Relaxed surfaces of Cs2NiO2 (I4/mmm)

Miller indices refer to the conventional cell with roughly a = 4.4 Å, c = 13.6 Å. A slab's termination, or an adsorbate's site, needn't be the most stable one. Unless it was free, the lattice is the bulk crystal's, which may come from another functional.

A (110) slab (16 Cs, 8 Ni and 16 O atoms), relaxed in r2SCAN:
40
Lattice="7.4629 0 0 -2.2709 11.3152 0 0 0 25.7171" pbc="T T F"
Cs 3.208 1.955 8.193
Cs -0.613 3.708 8.191
Cs 5.804 7.612 8.193
Cs 1.983 9.365 8.191
Ni 0 0.003 8.269
O 5.932 0.704 8.331
O 4.127 4.958 8.332
Ni 2.596 5.661 8.269
O 1.065 6.362 8.331
O -0.74 10.616 8.332
O 2.827 2.127 11.221
Ni 1.297 2.829 11.226
O -0.234 3.531 11.218
O 5.423 7.785 11.221
Ni 3.893 8.486 11.226
O 2.362 9.188 11.218
Cs 5.618 0.846 11.341
Cs 4.44 4.811 11.341
Cs 0.751 6.504 11.341
Cs -0.427 10.469 11.341
Cs 3.143 1.983 14.377
Cs -0.546 3.675 14.376
Cs 5.739 7.64 14.377
Cs 2.05 9.333 14.376
Ni 0.001 0 14.491
O 5.934 0.701 14.496
O 4.128 4.956 14.499
Ni 2.597 5.658 14.491
O 1.067 6.359 14.496
O -0.739 10.613 14.499
O 2.829 2.124 17.386
Ni 1.298 2.826 17.448
O -0.233 3.528 17.385
O 5.425 7.782 17.386
Ni 3.894 8.483 17.448
O 2.363 9.186 17.385
Cs 5.553 0.874 17.524
Cs 4.507 4.779 17.526
Cs 0.686 6.532 17.524
Cs -0.36 10.436 17.526

A (001) slab (8 Cs, 4 Ni and 8 O atoms), relaxed in r2SCAN:
20
Lattice="4.4016 0 0 0 8.8031 0 0 0 27.2454" pbc="T T F"
Cs 0 4.399 8.16
Cs 0 8.8 8.16
O 2.201 2.208 8.547
O 2.201 6.609 8.547
Ni 2.201 2.202 10.226
Ni 2.201 6.603 10.226
O 2.201 2.197 11.91
O 2.201 6.599 11.91
Cs 0 -0.001 12.281
Cs 0 4.401 12.281
Cs 2.201 2.201 14.964
Cs 2.201 6.603 14.964
O 0 0.004 15.335
O 0 4.405 15.335
Ni 0 -0.001 17.019
Ni 0 4.401 17.019
O 0 4.395 18.699
O 0 8.796 18.699
Cs 2.201 2.204 19.085
Cs 2.201 6.605 19.085

A (211) slab (12 Cs, 6 Ni and 12 O atoms), relaxed in r2SCAN:
30
Lattice="7.4629 0 0 -3.5689 9.0391 0 0 0 27.482" pbc="T T F"
Cs 4.406 5.307 8.214
O -0.408 4.131 8.859
Ni 1.192 3.627 8.966
O 2.784 3.112 9.227
Cs 5.513 1.814 9.635
Cs 1.954 0.293 10.189
O 4.173 6.803 10.763
Ni 2.627 7.482 10.766
O 1.101 8.181 10.831
Cs -0.51 5.62 11.454
Cs 3.151 4.03 12.107
O 5.931 2.77 12.535
Ni 0.012 2.13 12.739
O 1.553 1.472 12.93
Cs 4.32 0.306 13.564
Cs -3.022 7.708 13.926
O -0.254 6.541 14.559
Ni 1.286 5.883 14.75
O 2.83 5.243 14.955
Cs 5.611 3.984 15.382
Cs 1.808 2.394 16.036
Ni 6.134 0.532 16.724
O 4.589 1.212 16.727
O -3.372 8.872 16.659
Cs -0.655 7.721 17.301
Cs 3.249 6.2 17.855
O -1.485 4.903 18.263
Ni 0.107 4.388 18.524
O 1.706 3.883 18.63
Cs 4.355 2.708 19.276

A (101) slab (8 Cs, 4 Ni and 8 O atoms), relaxed in r2SCAN:
20
Lattice="4.4016 0 0 -2.2008 7.131 0 0 0 31.8669" pbc="T T F"
Cs 0 5.724 8.411
O 0 3.022 9.509
Ni 0 1.357 9.693
O 2.201 6.812 9.981
Cs 2.201 3.934 11.267
Cs 2.201 0.086 12.41
O 0 4.351 13.511
Ni 0 2.722 13.934
O 0 1.089 14.345
Cs 2.201 5.364 15.421
Cs 2.201 1.464 16.612
O 0 5.74 17.687
Ni 0 4.107 18.099
O 0 2.478 18.521
Cs 2.201 6.743 19.622
Cs 2.201 2.895 20.765
O 2.201 0.018 22.051
Ni 0 5.473 22.339
O 0 3.807 22.522
Cs 0 1.106 23.621

A (001) slab (12 Cs, 6 Ni and 12 O atoms), relaxed in r2SCAN with the first 10 atoms held:
30
Lattice="4.4016 0 0 0 8.8031 0 0 0 34.0283" pbc="T T F"
Cs 2.201 2.201 14.973
Cs 2.201 6.602 14.973
O 0 0 15.331
O 0 4.402 15.331
Ni 0 0 17.014
Ni 0 4.402 17.014
O 0 0 18.697
O 0 4.402 18.697
Cs 2.201 2.201 19.055
Cs 2.201 6.602 19.055
Cs 0 4.4 8.16
Cs 0 8.801 8.16
O 2.201 2.205 8.549
O 2.201 6.606 8.549
Ni 2.201 2.201 10.228
Ni 2.201 6.603 10.228
O 2.201 2.199 11.912
O 2.201 6.6 11.912
Cs 0 0 12.275
Cs 0 4.401 12.275
Cs 0 0 21.753
Cs 0 4.402 21.753
O 2.201 2.203 22.116
O 2.201 6.604 22.116
Ni 2.201 2.201 23.8
Ni 2.201 6.602 23.8
O 2.201 2.197 25.48
O 2.201 6.598 25.48
Cs 0 0.002 25.868
Cs 0 4.404 25.868
